Relaxed surfaces of NbMnCo4 (F-43m)

Miller indices refer to the conventional cell with roughly a = 6.6 Å. A slab's termination, or an adsorbate's site, needn't be the most stable one. Unless it was free, the lattice is the bulk crystal's, which may come from another functional.

A (111) slab (12 Co, 3 Mn and 3 Nb atoms, net moment 25.6 μB), relaxed in RPBE with the first 9 atoms held:
18
Lattice="4.76 0 0 -2.38 4.1223 0 0 0 24.9849" pbc="T T F"
Mn 2.38 1.374 6.249
Co 0 2.748 6.555
Nb 0 0 7.262
Co -1.189 2.062 8.553
Co 1.189 2.062 8.553
Co 0 4.121 8.553
Mn 0 0 10.027
Co 2.38 1.374 10.504
Nb 0 2.748 10.998
Co 1.188 0.686 12.457
Co 3.572 0.686 12.457
Co 2.38 2.751 12.457
Mn 0 2.748 13.92
Co 0 0 14.382
Nb 2.38 1.374 14.903
Co 0 1.391 16.316
Co -1.176 3.427 16.316
Co 1.176 3.427 16.316

A (111) slab with C added as an adsorbate (1 C, 36 Co, 9 Mn and 9 Nb atoms, net moment 75.8 μB), relaxed in RPBE with the first 27 atoms held:
55
Lattice="0 8.2446 0 -7.14 4.1223 0 0 0 24.9849" pbc="T T F"
Co 0 1.391 6.171
Co -5.935 3.427 6.171
Co -3.585 3.427 6.171
Co -1.175 3.427 6.171
Co -2.38 5.513 6.171
Co -5.965 7.549 6.171
Co -3.555 7.549 6.171
Co -1.205 7.549 6.171
Co -4.76 9.635 6.171
Nb -2.38 1.374 7.583
Nb -4.76 5.496 7.583
Nb 0 5.496 7.583
Co 0 0 8.101
Co -2.38 4.122 8.101
Co -4.76 8.245 8.101
Mn -4.76 2.748 8.564
Mn 0 2.748 8.564
Mn -2.38 6.87 8.564
Co -1.183 0.683 10.027
Co -2.38 2.756 10.027
Co -5.957 4.805 10.027
Co -3.563 4.805 10.027
Co -1.197 4.805 10.027
Co -4.76 6.878 10.027
Co 0 6.878 10.027
Co -5.943 8.928 10.027
Co -3.577 8.928 10.027
Nb -4.754 2.744 11.461
Nb -7.137 6.877 11.475
Nb -2.384 6.865 11.474
Co -2.362 1.364 11.982
Co -4.771 5.49 11.999
Co -0.001 5.509 11.999
Mn -7.129 4.115 12.423
Mn -2.369 4.132 12.444
Mn -4.764 8.23 12.444
Co -3.561 2.056 13.871
Co -1.197 2.092 13.923
Co -4.752 4.103 13.908
Co -5.964 6.176 13.947
Co -1.191 6.199 13.948
Co -2.411 8.234 13.922
Co -5.93 10.307 13.908
Co -3.581 6.167 13.955
Co -7.133 8.261 13.955
Nb -0.081 8.29 15.241
Nb -2.356 4.154 15.26
Nb -4.776 8.206 15.261
Co -2.46 6.82 15.941
Co -7.134 6.964 15.941
Co -4.577 10.886 15.948
Mn -2.398 9.628 16.231
Mn -4.869 5.281 16.311
Mn -7.009 9.819 16.311
C -5.953 11.68 16.708

A (111) slab with C added as an adsorbate (1 C, 36 Co, 9 Mn and 9 Nb atoms, net moment 75.6 μB), relaxed in RPBE with the first 27 atoms held:
55
Lattice="0 8.2446 0 -7.14 4.1223 0 0 0 24.9849" pbc="T T F"
Mn -2.38 1.374 6.249
Mn -4.76 5.496 6.249
Mn 0 5.496 6.249
Co -4.76 2.748 6.555
Co 0 2.748 6.555
Co -2.38 6.87 6.555
Nb 0 0 7.262
Nb -2.38 4.122 7.262
Nb -4.76 8.245 7.262
Co -3.571 2.062 8.553
Co -1.189 2.062 8.553
Co -4.76 4.121 8.553
Co 0 4.121 8.553
Co -5.951 6.184 8.553
Co -3.569 6.184 8.553
Co -1.191 6.184 8.553
Co -2.38 8.243 8.553
Co -5.949 10.306 8.553
Mn 0 0 10.027
Mn -2.38 4.122 10.027
Mn -4.76 8.245 10.027
Co -2.38 1.374 10.504
Co -4.76 5.496 10.504
Co 0 5.496 10.504
Nb -4.76 2.748 10.998
Nb 0 2.748 10.998
Nb -2.38 6.87 10.998
Co -1.184 0.684 12.459
Co -2.376 2.751 12.455
Co -5.956 4.806 12.459
Co -3.57 4.805 12.455
Co -1.194 4.811 12.455
Co -4.764 6.873 12.455
Co 0 6.877 12.459
Co -5.946 8.934 12.455
Co -3.57 8.927 12.455
Mn -4.741 2.737 13.917
Mn 0 2.77 13.917
Mn -2.399 6.86 13.917
Co 0 0 14.4
Co -2.38 4.122 14.376
Co -4.76 8.245 14.376
Nb -2.357 1.361 14.911
Nb -4.783 5.483 14.911
Nb 0 5.523 14.911
Co 0 1.443 16.347
Co -5.891 3.401 16.347
Co -3.554 3.4 16.307
Co -1.168 3.467 16.307
Co -2.419 5.5 16.307
Co -3.586 7.522 16.307
Co -1.249 7.523 16.347
Co -5.972 7.59 16.307
Co -4.721 9.622 16.307
C 0 0 17.417

A (111) slab with O added as an adsorbate (36 Co, 9 Mn, 9 Nb and 1 O atoms, net moment 76.6 μB), relaxed in RPBE with the first 27 atoms held:
55
Lattice="0 8.2446 0 -7.14 4.1223 0 0 0 24.9849" pbc="T T F"
Co 0 1.391 6.171
Co -5.935 3.427 6.171
Co -3.585 3.427 6.171
Co -1.175 3.427 6.171
Co -2.38 5.513 6.171
Co -5.965 7.549 6.171
Co -3.555 7.549 6.171
Co -1.205 7.549 6.171
Co -4.76 9.635 6.171
Nb -2.38 1.374 7.583
Nb -4.76 5.496 7.583
Nb 0 5.496 7.583
Co 0 0 8.101
Co -2.38 4.122 8.101
Co -4.76 8.245 8.101
Mn -4.76 2.748 8.564
Mn 0 2.748 8.564
Mn -2.38 6.87 8.564
Co -1.183 0.683 10.027
Co -2.38 2.756 10.027
Co -5.957 4.805 10.027
Co -3.563 4.805 10.027
Co -1.197 4.805 10.027
Co -4.76 6.878 10.027
Co 0 6.878 10.027
Co -5.943 8.928 10.027
Co -3.577 8.928 10.027
Nb -4.76 2.748 11.471
Nb -7.138 6.88 11.467
Nb -2.377 6.872 11.47
Co -4.768 5.494 11.987
Co -0.002 5.492 11.992
Co -2.384 9.603 11.993
Mn -2.381 4.126 12.424
Mn -4.754 8.249 12.443
Mn -7.135 4.134 12.458
Co -3.561 2.072 13.922
Co -1.172 2.078 13.881
Co -4.767 4.127 13.933
Co -5.952 6.188 13.95
Co -3.566 6.216 13.882
Co -1.171 6.219 13.923
Co -7.124 8.246 13.932
Co -5.943 10.329 13.914
Co -2.342 8.252 13.979
Nb -2.365 4.149 15.194
Nb -4.745 8.276 15.225
Nb -0.034 0.075 15.376
Co -2.429 6.757 15.927
Co -4.747 10.973 15.918
Co -0.009 2.789 15.998
Mn -4.653 5.504 16.207
Mn -7.123 9.596 16.193
Mn -2.417 1.482 16.27
O -0.604 1.149 16.926

A (111) slab with O added as an adsorbate (36 Co, 9 Mn, 9 Nb and 1 O atoms, net moment 76.7 μB), relaxed in RPBE with the first 27 atoms held:
55
Lattice="0 8.2446 0 -7.14 4.1223 0 0 0 24.9849" pbc="T T F"
Co 0 1.391 6.171
Co -5.935 3.427 6.171
Co -3.585 3.427 6.171
Co -1.175 3.427 6.171
Co -2.38 5.513 6.171
Co -5.965 7.549 6.171
Co -3.555 7.549 6.171
Co -1.205 7.549 6.171
Co -4.76 9.635 6.171
Nb -2.38 1.374 7.583
Nb -4.76 5.496 7.583
Nb 0 5.496 7.583
Co 0 0 8.101
Co -2.38 4.122 8.101
Co -4.76 8.245 8.101
Mn -4.76 2.748 8.564
Mn 0 2.748 8.564
Mn -2.38 6.87 8.564
Co -1.183 0.683 10.027
Co -2.38 2.756 10.027
Co -5.957 4.805 10.027
Co -3.563 4.805 10.027
Co -1.197 4.805 10.027
Co -4.76 6.878 10.027
Co 0 6.878 10.027
Co -5.943 8.928 10.027
Co -3.577 8.928 10.027
Nb -4.754 2.747 11.471
Nb -7.138 6.877 11.471
Nb -2.379 6.871 11.467
Co -2.37 1.376 11.987
Co -4.767 5.492 11.994
Co -7.133 9.626 11.987
Mn -7.134 4.126 12.45
Mn -2.379 4.124 12.436
Mn -4.758 8.244 12.436
Co -1.169 2.045 13.943
Co -3.567 2.076 13.899
Co -4.771 4.117 13.941
Co -5.96 6.176 13.941
Co -3.567 6.185 13.909
Co -1.184 6.202 13.92
Co -7.126 8.24 13.899
Co -2.361 8.241 13.92
Co -5.953 10.332 13.943
Nb -2.365 4.14 15.218
Nb -4.737 8.248 15.218
Nb -7.063 4.167 15.385
Co -2.404 6.857 15.909
Co -0.051 2.853 15.957
Co -4.695 10.896 15.957
Mn -0.011 5.435 16.194
Mn -2.439 9.64 16.194
Mn -4.664 5.552 16.255
O -6.187 4.672 17.005

A (111) slab (36 Co, 9 Mn and 9 Nb atoms, net moment 76.7 μB), relaxed in RPBE with the first 27 atoms held:
54
Lattice="0 8.2446 0 -7.14 4.1223 0 0 0 24.9849" pbc="T T F"
Co 0 1.391 6.171
Co -5.935 3.427 6.171
Co -3.585 3.427 6.171
Co -1.175 3.427 6.171
Co -2.38 5.513 6.171
Co -5.965 7.549 6.171
Co -3.555 7.549 6.171
Co -1.205 7.549 6.171
Co -4.76 9.635 6.171
Nb -2.38 1.374 7.583
Nb -4.76 5.496 7.583
Nb 0 5.496 7.583
Co 0 0 8.101
Co -2.38 4.122 8.101
Co -4.76 8.245 8.101
Mn -4.76 2.748 8.564
Mn 0 2.748 8.564
Mn -2.38 6.87 8.564
Co -1.183 0.683 10.027
Co -2.38 2.756 10.027
Co -5.957 4.805 10.027
Co -3.563 4.805 10.027
Co -1.197 4.805 10.027
Co -4.76 6.878 10.027
Co 0 6.878 10.027
Co -5.943 8.928 10.027
Co -3.577 8.928 10.027
Nb -4.759 2.748 11.47
Nb 0.001 2.748 11.471
Nb -2.38 6.87 11.47
Co -4.762 5.495 11.989
Co -7.139 9.617 11.989
Co -2.38 9.614 11.989
Mn -7.139 4.122 12.435
Mn -2.379 4.122 12.439
Mn -4.758 8.245 12.436
Co -3.57 2.064 13.923
Co -1.187 2.066 13.925
Co -4.757 4.119 13.931
Co -5.951 6.184 13.932
Co -3.569 6.191 13.92
Co -1.19 6.187 13.927
Co -7.134 8.242 13.929
Co -2.372 8.242 13.936
Co -5.947 10.312 13.926
Nb -7.138 4.132 15.216
Nb -2.374 4.13 15.222
Nb -4.756 8.251 15.214
Co -0.006 2.743 15.932
Co -2.384 6.848 15.929
Co -4.754 10.986 15.927
Mn -2.379 1.379 16.231
Mn -4.752 5.502 16.231
Mn -7.136 9.621 16.231
